Relaxed structures: Pnna BiTaO4(110) on F-43m BAs(110)

1 cell of BiTaO4(110) on 4 of BAs(110), with [001] along [001]; the film is strained by +3.7% and −3.7% in the plane and +0.4% along its normal. The learned potential PET-MAD placed the film on the substrate, for up to three pairs of terminations. DFT then relaxed up to 6 Å on each side of the interface, with the rest of the substrate held and the rest of the film rigid, and the same atoms of each slab alone.

The strained slab of Pnna BiTaO4(110) alone (16 Bi, 64 O and 16 Ta atoms), relaxed in r2SCAN+rVV10:
96
Lattice="0 4.7805 0 -13.5212 0 0 0 0 34.56" pbc="T T F"
O -11.098 2.555 6.947
O -0.336 3.464 6.935
Ta -12.811 2.366 7.84
O -3.739 1.351 8.032
Bi -9.512 1.889 8.138
O -6.472 0.505 8.292
Bi -2.449 4.542 8.372
O -0.62 1.166 8.632
O -11.22 0.924 8.955
Ta -5.365 1.678 9.071
O -6.92 2.79 9.388
O -12.552 3.297 9.437
O -9.657 3.48 9.514
O -4.091 3.428 9.725
Ta -11.19 4.386 10.377
O -2.338 0.336 10.514
Bi -7.452 4.214 10.722
O -5.234 0.895 10.757
Bi -0.84 1.789 10.904
O -12.78 0.381 11.292
O -9.912 0.719 11.34
Ta -3.892 4.245 11.513
O -11.089 3.181 11.964
O -5.648 3.512 12.062
O -8.19 2.707 12.205
O -2.7 3.009 12.321
Ta -9.863 1.94 12.828
O -3.848 0.702 13.002
O -1.013 1.09 13.087
Bi -6.207 2.016 13.435
Bi -12.986 4.41 13.425
O -11.507 1.117 13.785
O -8.689 0.688 13.877
Ta -2.564 1.915 14.065
O -9.804 3.027 14.516
O -4.334 2.689 14.63
O -6.899 3.505 14.8
O -1.425 3.171 14.91
Ta -8.672 4.286 15.367
O -2.548 0.724 15.546
O -13.25 0.298 15.642
Bi -11.777 1.786 16.003
Bi -5.034 4.179 15.993
O -10.219 0.331 16.339
O -7.383 0.721 16.42
Ta -1.312 4.299 16.616
O -8.552 3.178 17.074
O -3.073 3.508 17.172
O -5.635 2.686 17.357
O -0.153 3.022 17.452
Ta -7.402 1.897 17.915
O -1.323 0.702 18.1
O -12.009 1.09 18.186
Bi -3.682 2.016 18.533
Bi -10.461 4.41 18.524
O -8.982 1.117 18.883
O -6.164 0.688 18.976
Ta -0.038 1.915 19.164
O -7.279 3.027 19.615
O -1.809 2.689 19.728
O -4.374 3.505 19.899
O -12.421 3.171 20.009
Ta -6.146 4.286 20.465
O -0.023 0.724 20.645
O -10.725 0.298 20.741
Bi -9.252 1.786 21.101
Bi -2.509 4.179 21.091
O -7.694 0.331 21.437
O -4.857 0.721 21.518
Ta -12.308 4.299 21.715
O -5.995 3.191 22.196
O -0.477 3.515 22.339
O -3.044 2.684 22.465
O -11.103 3.063 22.595
Ta -4.803 1.958 23.021
O -12.279 0.749 23.174
O -9.438 1.049 23.235
Bi -7.853 4.417 23.623
O -3.462 0.547 23.787
Bi -1.214 2.014 23.767
O -6.37 1.083 24.011
Ta -11.01 1.836 24.182
O -4.637 2.782 24.788
O -12.538 2.741 25.034
O -9.639 2.888 25.137
O -1.789 3.402 25.129
Ta -3.328 4.53 25.471
O -10.997 0.493 25.572
O -8.081 0.275 25.909
Bi -6.243 1.659 26.166
O -2.244 0.896 26.301
Bi -12.701 4.324 26.413
O -4.97 0.061 26.491
Ta -9.392 3.854 26.715
O -11.114 3.67 27.592
O -8.352 2.799 27.672

The interface (56 As, 56 B, 16 Bi, 64 O and 16 Ta atoms), relaxed in r2SCAN+rVV10:
208
Lattice="0 4.7805 0 -13.5212 0 0 0 0 60.48" pbc="T T F"
As -10.144 1.116 7.763
As -6.764 1.116 7.763
As -3.384 1.116 7.763
As -0.004 1.116 7.763
B -11.834 2.119 8.29
B -8.454 2.119 8.29
B -5.073 2.119 8.29
B -1.693 2.119 8.29
As -11.831 3.611 9.604
As -8.451 3.611 9.604
As -5.071 3.611 9.604
As -1.69 3.611 9.604
B -10.142 4.776 9.589
B -6.762 4.776 9.589
B -3.381 4.776 9.589
B -0.001 4.776 9.589
As -13.519 1.188 11.29
As -10.138 1.188 11.29
As -6.758 1.188 11.29
As -3.378 1.188 11.29
B -11.829 2.383 11.307
B -8.448 2.383 11.307
B -5.068 2.383 11.307
B -1.688 2.383 11.307
B -10.141 0 12.982
B -6.761 0 12.982
B -3.38 0 12.982
B 0 0 12.982
As -11.831 3.585 12.982
As -8.451 3.585 12.982
As -5.07 3.585 12.982
As -1.69 3.585 12.982
As -10.141 1.195 14.673
As -6.761 1.195 14.673
As -3.38 1.195 14.673
As 0 1.195 14.673
B -11.831 2.39 14.673
B -8.451 2.39 14.673
B -5.07 2.39 14.673
B -1.69 2.39 14.673
B -10.141 0 16.363
B -6.761 0 16.363
B -3.38 0 16.363
B 0 0 16.363
As -11.831 3.585 16.363
As -8.451 3.585 16.363
As -5.07 3.585 16.363
As -1.69 3.585 16.363
As -10.141 1.195 18.053
As -6.761 1.195 18.053
As -3.38 1.195 18.053
As 0 1.195 18.053
B -11.831 2.39 18.053
B -8.451 2.39 18.053
B -5.07 2.39 18.053
B -1.69 2.39 18.053
B -10.141 0 19.743
B -6.761 0 19.743
B -3.38 0 19.743
B 0 0 19.743
As -11.831 3.585 19.743
As -8.451 3.585 19.743
As -5.07 3.585 19.743
As -1.69 3.585 19.743
As -10.141 1.195 21.433
As -6.761 1.195 21.433
As -3.38 1.195 21.433
As 0 1.195 21.433
B -11.831 2.39 21.433
B -8.451 2.39 21.433
B -5.07 2.39 21.433
B -1.69 2.39 21.433
B -10.141 0 23.123
B -6.761 0 23.123
B -3.38 0 23.123
B 0 0 23.123
As -11.831 3.585 23.123
As -8.451 3.585 23.123
As -5.07 3.585 23.123
As -1.69 3.585 23.123
As -10.141 1.195 24.814
As -6.761 1.195 24.814
As -3.38 1.195 24.814
As 0 1.195 24.814
B -11.831 2.39 24.814
B -8.451 2.39 24.814
B -5.07 2.39 24.814
B -1.69 2.39 24.814
B -3.377 0.006 26.485
As -11.842 3.573 26.521
As -8.441 3.579 26.504
As -5.069 3.596 26.478
As -1.688 3.596 26.503
B -10.149 4.766 26.516
B -6.746 4.779 26.496
B -0.005 4.777 26.502
As -3.392 1.236 28.137
As -10.147 1.178 28.207
As -6.708 1.169 28.195
As -0.03 1.199 28.242
B -8.43 2.303 28.15
B -11.832 2.366 28.211
B -5.057 2.431 28.157
B -1.714 2.424 28.201
B -0.013 4.477 29.636
As -8.444 3.588 29.691
B -3.423 0.139 29.843
As -5.009 3.571 29.89
B -10.077 0.025 29.955
As -11.805 3.527 29.97
As -1.825 3.6 29.99
B -6.773 4.743 29.966
O -6.947 0.66 31.15
O -9.823 0.606 31.19
O -8.506 2.948 31.329
Bi -3.587 1.838 31.591
Ta -8.313 1.326 32.344
O -13.382 1.991 32.837
Bi -11.579 3.206 32.91
O -9.928 1.88 33.412
O -7.035 2.342 33.45
O -8.132 0.03 33.849
O -2.31 0.418 33.826
O -5.24 4.48 34.141
Ta -0.678 1.137 34.304
O -12.795 4.622 34.379
Ta -6.867 3.677 34.753
O -11.676 2.515 35.177
Bi -3.554 3.832 35.195
O -1 2.623 35.375
Bi -9.859 1.299 35.531
O -8.444 2.898 35.858
O -5.564 2.545 35.964
Ta -12.903 3.655 36.187
O -0.921 0.157 36.351
O -6.739 0.072 36.497
O -3.79 0.483 36.771
O -11.694 0.073 37.002
Ta -5.568 1.274 37.389
O -12.989 2.463 37.608
O -10.155 2.074 37.694
Bi -1.827 1.149 38.041
Bi -8.606 3.534 38.032
O -7.127 2.047 38.391
O -4.309 2.476 38.484
Ta -11.705 1.249 38.672
O -5.424 0.137 39.123
O -13.475 0.475 39.236
O -2.519 4.44 39.407
O -10.566 4.774 39.517
Ta -4.292 3.659 39.973
O -11.689 2.44 40.153
O -8.87 2.866 40.248
Bi -7.397 1.378 40.609
Bi -0.654 3.766 40.599
O -5.839 2.833 40.945
O -3.003 2.443 41.026
Ta -10.453 3.645 41.223
O -4.172 4.767 41.681
O -12.214 4.437 41.778
O -1.255 0.479 41.964
O -9.294 0.142 42.059
Ta -3.022 1.267 42.522
O -10.464 2.463 42.707
O -7.629 2.074 42.792
Bi -12.823 1.149 43.14
Bi -6.081 3.534 43.13
O -4.602 2.047 43.49
O -1.784 2.476 43.583
Ta -9.179 1.249 43.77
O -2.899 0.137 44.221
O -10.95 0.475 44.335
O -13.514 4.44 44.505
O -8.041 4.774 44.615
Ta -1.766 3.659 45.072
O -9.164 2.44 45.251
O -6.344 2.866 45.347
Bi -4.872 1.378 45.708
Bi -11.65 3.766 45.698
O -3.314 2.833 46.044
O -0.477 2.443 46.125
Ta -7.928 3.645 46.321
O -1.656 0.01 46.759
O -9.675 4.399 46.918
O -6.79 0.174 47.172
O -12.237 0.362 47.184
Ta -0.561 1.289 47.645
O -5.09 2.139 47.846
O -7.922 2.485 47.824
Bi -10.349 1.064 48.329
Bi -3.456 3.592 48.262
O -1.914 2.236 48.542
O -12.591 2.362 48.624
Ta -6.577 1.314 48.797
O -0.6 0.112 49.327
O -8.287 0.442 49.544
O -5.451 0.104 49.69
Ta -12.771 3.744 49.891
O -11.016 4.547 49.898
O -6.662 2.613 50.31
O -3.923 2.775 50.284
Bi -8.42 3.673 50.921
O -13.232 3.038 51.441
Ta -5.236 3.895 51.438
O -3.749 0.192 51.898
Bi -2.844 2.029 51.915
O -6.92 4.513 52.105
O -4.678 2.641 52.742

The strained slab of Pnna BiTaO4(110) alone (16 Bi, 64 O and 16 Ta atoms), relaxed in r2SCAN+rVV10:
96
Lattice="0 4.7805 0 -13.5212 0 0 0 0 35.84" pbc="T T F"
O -8.743 2.276 7.052
O -6.5 0.399 7.708
Bi -10.593 2.896 7.894
O -9.689 4.732 7.929
Ta -8.184 1.032 8.357
O -0.223 1.853 8.351
Bi -5.007 1.24 8.911
O -9.499 2.154 9.52
O -6.774 2.299 9.489
O -2.446 0.374 9.894
Ta -0.677 1.153 9.902
O -7.982 0.026 10.111
O -5.138 4.449 10.268
O -12.844 0.009 10.455
Ta -6.872 3.598 11.01
O -0.863 2.55 11.157
O -11.549 2.652 11.223
Bi -9.992 1.312 11.525
Bi -3.096 3.84 11.463
O -5.507 2.399 11.948
O -8.359 2.766 11.95
Ta -12.884 3.609 12.135
O -1.202 4.562 12.591
O -6.642 4.715 12.63
O -3.761 0.499 12.885
O -11.787 0.103 13.024
Ta -5.51 1.269 13.476
O -10.142 2.067 13.741
O -12.977 2.455 13.655
Bi -1.815 1.141 14.088
Bi -8.594 3.527 14.079
O -7.115 2.039 14.438
O -4.297 2.469 14.531
Ta -11.692 1.242 14.719
O -5.412 0.13 15.17
O -13.463 0.468 15.284
O -2.506 4.432 15.454
O -10.554 4.767 15.564
Ta -4.279 3.651 16.02
O -11.677 2.433 16.2
O -8.857 2.859 16.296
Bi -0.642 3.758 16.646
Bi -7.385 1.371 16.656
O -5.827 2.826 16.992
O -2.99 2.435 17.074
Ta -10.441 3.638 17.27
O -4.159 4.76 17.728
O -12.202 4.429 17.825
O -1.242 0.471 18.011
O -9.282 0.134 18.106
Ta -3.01 1.259 18.569
O -7.617 2.067 18.839
O -10.452 2.455 18.754
Bi -12.81 1.141 19.187
Bi -6.069 3.527 19.177
O -4.59 2.039 19.537
O -1.771 2.469 19.63
Ta -9.167 1.242 19.817
O -2.887 0.13 20.269
O -10.938 0.468 20.382
O -13.502 4.432 20.552
O -8.029 4.767 20.662
Ta -1.754 3.651 21.119
O -9.151 2.433 21.298
O -6.332 2.859 21.394
Bi -11.638 3.758 21.745
Bi -4.86 1.371 21.755
O -3.301 2.826 22.091
O -0.465 2.435 22.172
Ta -7.916 3.638 22.369
O -1.644 0.003 22.806
O -9.662 4.392 22.965
O -6.777 0.166 23.219
O -12.224 0.354 23.231
Ta -0.549 1.282 23.692
O -5.078 2.132 23.893
O -7.91 2.478 23.871
Bi -3.444 3.585 24.309
Bi -10.336 1.057 24.376
O -1.901 2.228 24.589
O -12.579 2.354 24.671
Ta -6.565 1.306 24.844
O -0.587 0.104 25.375
O -8.275 0.435 25.591
O -5.439 0.097 25.738
Ta -12.759 3.737 25.939
O -11.004 4.54 25.945
O -3.91 2.768 26.331
O -6.65 2.606 26.357
Bi -8.408 3.666 26.968
O -13.219 3.03 27.488
Ta -5.223 3.887 27.485
O -3.736 0.185 27.945
Bi -2.831 2.022 27.962
O -6.908 4.506 28.152
O -4.666 2.634 28.789
